Relaxed structures: I41/amd Sn(100) on P63/mmc NiAs(10-11)

7 cells of Sn(100) on 6 of NiAs(10-11), with [013] along [1-210]; the film is strained by +1.8% and −4.1% in the plane and +1.0% along its normal. The learned potential PET-MAD placed the film on the substrate, for up to three pairs of terminations. DFT then relaxed up to 6 Å on each side of the interface, with the rest of the substrate held and the rest of the film rigid, and the same atoms of each slab alone.

The interface (As60Ni60Sn56), relaxed in r2SCAN+rVV10:
176
Lattice="-10.7804 0 0 -3.5935 -11.7773 0 0 0 35.84" pbc="T T F"
As -10.782 -11.712 6.719
As -7.189 -11.712 6.719
As -3.595 -11.712 6.719
As -8.985 -5.824 6.719
As -5.392 -5.824 6.719
As -1.798 -5.824 6.719
As -10.781 -8.717 7.111
As -7.188 -8.717 7.111
As -3.595 -8.717 7.111
As -8.985 -2.829 7.111
As -5.391 -2.829 7.111
As -1.798 -2.829 7.111
Ni -12.579 -10.181 7.172
Ni -8.986 -10.181 7.172
Ni -5.392 -10.181 7.172
Ni -10.782 -4.292 7.172
Ni -7.189 -4.292 7.172
Ni -3.595 -4.292 7.172
Ni -10.784 -6.552 8.223
Ni -7.19 -6.552 8.223
Ni -3.597 -6.552 8.223
Ni -8.987 -0.663 8.223
Ni -5.394 -0.663 8.223
Ni -1.8 -0.663 8.223
As -12.576 -10.341 9.43
As -8.983 -10.341 9.43
As -5.389 -10.341 9.43
As -10.779 -4.453 9.43
As -7.186 -4.453 9.43
As -3.592 -4.453 9.43
Ni -10.78 -8.713 9.561
Ni -7.186 -8.713 9.561
Ni -3.593 -8.713 9.561
Ni -8.983 -2.825 9.561
Ni -5.389 -2.825 9.561
Ni -1.796 -2.825 9.561
As -12.578 -7.059 9.724
As -8.984 -7.059 9.724
As -5.391 -7.059 9.724
As -10.781 -1.17 9.724
As -7.187 -1.17 9.724
As -3.594 -1.17 9.724
Ni -10.782 -10.819 10.938
Ni -7.189 -10.819 10.938
Ni -3.595 -10.819 10.938
Ni -8.985 -4.93 10.938
Ni -5.392 -4.93 10.938
Ni -1.798 -4.93 10.938
As -10.78 -8.665 11.982
As -7.187 -8.665 11.982
As -3.593 -8.665 11.982
As -8.984 -2.776 11.982
As -5.39 -2.776 11.982
As -1.797 -2.776 11.982
Ni -12.577 -7.056 12.203
Ni -8.984 -7.056 12.203
Ni -5.39 -7.056 12.203
Ni -10.78 -1.167 12.203
Ni -7.187 -1.167 12.203
Ni -3.594 -1.167 12.203
As -12.577 -11.335 12.423
As -8.984 -11.335 12.423
As -5.39 -11.335 12.423
As -10.78 -5.447 12.423
As -7.187 -5.447 12.423
As -3.594 -5.447 12.423
Ni -12.578 -9.165 13.528
Ni -8.956 -9.185 13.526
Ni -5.408 -9.179 13.53
Ni -10.772 -3.281 13.53
Ni -7.168 -3.296 13.529
Ni -3.613 -3.285 13.533
As -8.971 -7.051 14.642
As -12.599 -7.026 14.641
As -5.393 -7.029 14.637
As -7.178 -1.154 14.635
As -10.803 -1.147 14.642
As -3.602 -1.128 14.641
Ni -12.592 -11.331 14.773
Ni -10.788 -5.442 14.787
Ni -7.195 -5.444 14.85
Ni -8.994 -11.327 14.851
Ni -5.373 -11.304 14.858
Ni -3.597 -5.42 14.853
As -10.77 -9.698 15.014
As -3.603 -9.677 15.049
As -8.971 -3.821 15.038
As -1.806 -3.789 15.028
As -7.184 -9.738 15.102
As -5.395 -3.836 15.099
Ni -10.779 -7.532 16.126
Ni -8.971 -1.652 16.114
Ni -7.162 -7.578 16.156
Ni -3.604 -7.522 16.177
Ni -5.388 -1.678 16.163
Ni -1.828 -1.621 16.167
As -12.569 -11.188 17.129
As -10.797 -5.329 17.169
As -8.961 -11.334 17.337
As -7.196 -5.428 17.322
As -3.625 -5.374 17.342
As -5.378 -11.283 17.383
Ni -10.73 -9.667 17.379
Ni -3.575 -9.654 17.443
Ni -8.985 -3.784 17.419
Ni -1.806 -3.757 17.395
Ni -7.196 -9.698 17.523
Ni -5.442 -3.797 17.518
As -8.986 -8.124 17.727
As -5.386 -8.106 17.731
As -10.776 -2.158 17.701
As -7.213 -2.233 17.748
As -12.557 -8.066 17.753
As -3.611 -2.223 17.751
Ni -7.318 -0.086 18.616
Ni -9.11 -6.007 18.665
Ni -12.502 -5.911 18.697
Ni -10.606 -0.053 18.711
Ni -5.429 -6.002 18.899
Ni -3.597 -0.123 18.902
Sn -1.145 -3.637 19.948
Sn -10.619 -9.551 19.977
Sn -13.542 -9.712 20.088
Sn -8.988 -3.833 20.103
Sn -5.876 -3.757 20.215
Sn -7.5 -9.699 20.281
Sn -10.872 -6.696 20.493
Sn -8.96 -0.942 20.47
Sn -5.1 -11.709 20.613
Sn -4.995 -8.083 20.646
Sn -7.525 -6.544 20.554
Sn -3.394 -5.653 20.591
Sn -5.842 -0.424 20.659
Sn -3.438 -2.138 20.801
Sn -9.949 -4.521 23.003
Sn -13.133 -9.629 23.239
Sn -6.723 -10.266 23.306
Sn -6.098 -3.563 23.337
Sn -10.525 -11.215 23.384
Sn -11.736 -6.958 23.365
Sn -8.659 -1.826 23.424
Sn -7.496 -6.173 23.509
Sn -3.527 -5.261 23.491
Sn -0.526 -0.225 23.456
Sn -9.192 -8.583 23.599
Sn -4.919 -7.901 23.621
Sn -1.67 -2.975 23.594
Sn -4.283 -1.216 23.585
Sn -4.981 -11.383 26.388
Sn -12.031 -10.306 26.39
Sn -7.548 -9.7 26.388
Sn -3.818 -8.624 26.39
Sn -10.114 -8.018 26.388
Sn -6.385 -6.941 26.39
Sn -12.681 -6.335 26.388
Sn -8.951 -5.259 26.39
Sn -4.468 -4.653 26.388
Sn -11.518 -3.576 26.39
Sn -7.034 -2.971 26.388
Sn -3.304 -1.894 26.39
Sn -9.601 -1.288 26.388
Sn -5.871 -0.211 26.39
Sn -10.479 -11.317 29.192
Sn -6.593 -10.345 29.202
Sn -13.046 -9.635 29.192
Sn -9.16 -8.662 29.202
Sn -4.833 -7.952 29.192
Sn -11.726 -6.98 29.202
Sn -7.399 -6.27 29.192
Sn -3.513 -5.297 29.202
Sn -9.966 -4.587 29.192
Sn -6.08 -3.615 29.202
Sn -1.752 -2.905 29.192
Sn -8.646 -1.932 29.202
Sn -4.319 -1.222 29.192
Sn -0.433 -0.25 29.202

The strained slab of I41/amd Sn(100) alone (Sn56), relaxed in r2SCAN+rVV10:
56
Lattice="-10.7804 0 0 -3.5935 -11.7773 0 0 0 21.6" pbc="T T F"
Sn -5.167 -11.267 6.566
Sn -11.849 -10.424 6.553
Sn -7.734 -9.584 6.566
Sn -3.635 -8.741 6.553
Sn -10.3 -7.901 6.566
Sn -6.202 -7.058 6.553
Sn -2.087 -6.22 6.565
Sn -8.768 -5.376 6.553
Sn -4.653 -4.537 6.564
Sn -11.335 -3.694 6.553
Sn -7.22 -2.854 6.565
Sn -3.121 -2.011 6.554
Sn -9.787 -1.172 6.566
Sn -5.688 -0.329 6.554
Sn -10.455 -11.332 9.316
Sn -6.568 -10.351 9.327
Sn -13.022 -9.65 9.315
Sn -9.135 -8.669 9.327
Sn -4.808 -7.967 9.315
Sn -11.701 -6.986 9.327
Sn -7.375 -6.285 9.315
Sn -3.488 -5.303 9.326
Sn -9.942 -4.602 9.315
Sn -6.055 -3.621 9.326
Sn -1.728 -2.92 9.315
Sn -8.621 -1.939 9.326
Sn -4.295 -1.237 9.315
Sn -0.408 -0.256 9.327
Sn -4.977 -11.389 12.274
Sn -12.027 -10.312 12.276
Sn -7.544 -9.706 12.274
Sn -3.814 -8.629 12.276
Sn -10.11 -8.024 12.274
Sn -6.381 -6.947 12.276
Sn -12.677 -6.341 12.274
Sn -8.947 -5.264 12.276
Sn -4.463 -4.659 12.274
Sn -11.514 -3.582 12.276
Sn -7.03 -2.976 12.274
Sn -3.3 -1.899 12.276
Sn -9.597 -1.294 12.274
Sn -5.867 -0.217 12.276
Sn -10.475 -11.323 15.078
Sn -6.589 -10.35 15.088
Sn -13.042 -9.64 15.078
Sn -9.156 -8.668 15.088
Sn -4.829 -7.958 15.078
Sn -11.722 -6.985 15.088
Sn -7.395 -6.276 15.078
Sn -3.509 -5.303 15.088
Sn -9.962 -4.593 15.078
Sn -6.075 -3.62 15.088
Sn -1.748 -2.91 15.078
Sn -8.642 -1.938 15.088
Sn -4.315 -1.228 15.078
Sn -0.429 -0.256 15.088

The interface (As60Ni60Sn56), relaxed in r2SCAN+rVV10:
176
Lattice="-10.7804 0 0 -3.5935 -11.7773 0 0 0 35.84" pbc="T T F"
Ni -12.576 -7.946 6.588
Ni -8.983 -7.946 6.588
Ni -5.389 -7.946 6.588
Ni -10.78 -2.057 6.588
Ni -7.186 -2.057 6.588
Ni -3.593 -2.057 6.588
As -10.778 -11.676 7.014
As -7.185 -11.676 7.014
As -3.591 -11.676 7.014
As -8.982 -5.787 7.014
As -5.388 -5.787 7.014
As -1.795 -5.787 7.014
Ni -12.575 -10.278 7.533
Ni -8.982 -10.278 7.533
Ni -5.388 -10.278 7.533
Ni -10.778 -4.389 7.533
Ni -7.185 -4.389 7.533
Ni -3.591 -4.389 7.533
As -10.781 -8.752 7.624
As -7.188 -8.752 7.624
As -3.594 -8.752 7.624
As -8.984 -2.863 7.624
As -5.391 -2.863 7.624
As -1.797 -2.863 7.624
Ni -10.785 -6.554 8.692
Ni -7.191 -6.554 8.692
Ni -3.598 -6.554 8.692
Ni -8.988 -0.666 8.692
Ni -5.395 -0.666 8.692
Ni -1.801 -0.666 8.692
As -12.576 -10.348 9.868
As -8.982 -10.348 9.868
As -5.389 -10.348 9.868
As -10.779 -4.459 9.868
As -7.185 -4.459 9.868
As -3.592 -4.459 9.868
Ni -10.778 -8.693 10.025
Ni -7.184 -8.693 10.025
Ni -3.591 -8.693 10.025
Ni -8.981 -2.805 10.025
Ni -5.388 -2.805 10.025
Ni -1.794 -2.805 10.025
As -12.577 -7.078 10.223
As -8.984 -7.078 10.223
As -5.39 -7.078 10.223
As -10.78 -1.189 10.223
As -7.187 -1.189 10.223
As -3.594 -1.189 10.223
Ni -10.78 -10.823 11.342
Ni -7.187 -10.823 11.342
Ni -3.594 -10.823 11.342
Ni -8.984 -4.934 11.342
Ni -5.39 -4.934 11.342
Ni -1.797 -4.934 11.342
As -10.78 -8.665 12.443
As -7.187 -8.665 12.443
As -3.593 -8.665 12.443
As -8.984 -2.776 12.443
As -5.39 -2.776 12.443
As -1.797 -2.776 12.443
Ni -12.577 -7.056 12.663
Ni -8.984 -7.056 12.663
Ni -5.39 -7.056 12.663
Ni -10.78 -1.167 12.663
Ni -7.187 -1.167 12.663
Ni -3.594 -1.167 12.663
As -12.577 -11.335 12.883
As -8.984 -11.335 12.883
As -5.39 -11.335 12.883
As -10.78 -5.447 12.883
As -7.187 -5.447 12.883
As -3.594 -5.447 12.883
Ni -12.567 -9.165 13.992
Ni -8.982 -9.176 13.979
Ni -5.389 -9.183 13.971
Ni -10.817 -3.294 13.978
Ni -7.172 -3.299 13.957
Ni -3.587 -3.296 13.987
As -8.984 -7.054 15.129
As -12.568 -7.032 15.146
As -5.375 -7.044 15.119
As -10.814 -1.144 15.111
As -7.19 -1.146 15.084
As -3.588 -1.149 15.114
Ni -12.566 -11.303 15.283
Ni -8.986 -11.316 15.282
Ni -5.383 -11.306 15.325
Ni -10.768 -5.428 15.308
Ni -7.199 -5.441 15.294
Ni -3.598 -5.434 15.316
As -8.986 -3.811 15.442
As -10.765 -9.697 15.545
As -7.185 -9.719 15.502
As -3.593 -9.684 15.503
As -5.39 -3.844 15.503
As -1.801 -3.82 15.547
Ni -7.161 -7.576 16.648
Ni -9.014 -1.665 16.593
Ni -5.4 -1.689 16.61
Ni -10.753 -7.519 16.726
Ni -3.576 -7.531 16.715
Ni -1.845 -1.632 16.707
As -12.604 -11.308 17.701
As -8.975 -11.323 17.689
Ni -9 -3.902 17.72
As -10.796 -5.364 17.802
As -7.211 -5.427 17.765
As -3.596 -5.395 17.84
Ni -5.42 -3.924 17.837
As -5.366 -11.287 17.851
Ni -10.758 -9.818 17.889
Ni -7.207 -9.837 17.853
Ni -3.556 -9.803 17.854
Ni -1.813 -3.857 17.895
As -5.38 -8.28 18.123
As -10.749 -2.32 18.141
As -7.216 -2.328 18.096
As -12.555 -8.207 18.162
As -8.955 -8.205 18.205
As -3.679 -2.329 18.18
Sn -7.424 -0.114 20.037
Sn -7.309 -10.405 20.439
Sn -7.827 -6.526 20.453
Sn -2.05 -3.404 20.545
Sn -13.738 -10.079 20.576
Sn -6.5 -3.8 20.587
Sn -10.067 -9.15 20.681
Sn -4.083 -5.559 20.717
Sn -10.409 -5.184 20.714
Sn -9.361 -2.392 20.697
Sn -12.432 -7.332 20.796
Sn -4.656 -1.446 20.796
Sn -1.289 -0.516 20.778
Sn -5.36 -8.201 20.892
Sn -12.565 -10.673 23.491
Sn -6.436 -0.548 23.535
Sn -5.644 -11.67 23.645
Sn -8.166 -10.009 23.557
Sn -10.744 -8.333 23.646
Sn -6.992 -7.275 23.556
Sn -9.532 -5.592 23.588
Sn -5.15 -4.931 23.598
Sn -1.315 -3.913 23.572
Sn -7.687 -3.243 23.583
Sn -3.846 -2.252 23.637
Sn -10.264 -1.582 23.561
Sn -4.325 -9.014 23.7
Sn -2.572 -6.614 23.66
Sn -10.955 -11.722 26.509
Sn -7.225 -10.645 26.511
Sn -13.522 -10.04 26.509
Sn -9.792 -8.963 26.511
Sn -5.308 -8.357 26.509
Sn -12.359 -7.28 26.511
Sn -7.875 -6.675 26.509
Sn -4.145 -5.598 26.511
Sn -10.442 -4.992 26.509
Sn -6.712 -3.915 26.511
Sn -2.228 -3.31 26.509
Sn -9.279 -2.233 26.511
Sn -4.795 -1.627 26.509
Sn -1.065 -0.55 26.511
Sn -5.673 -11.656 29.313
Sn -12.567 -10.684 29.323
Sn -8.24 -9.974 29.313
Sn -4.354 -9.001 29.323
Sn -10.807 -8.291 29.313
Sn -6.92 -7.319 29.323
Sn -2.593 -6.609 29.313
Sn -9.487 -5.636 29.323
Sn -5.16 -4.926 29.313
Sn -1.273 -3.954 29.323
Sn -7.727 -3.244 29.313
Sn -3.84 -2.271 29.323
Sn -10.293 -1.561 29.313
Sn -6.407 -0.589 29.323
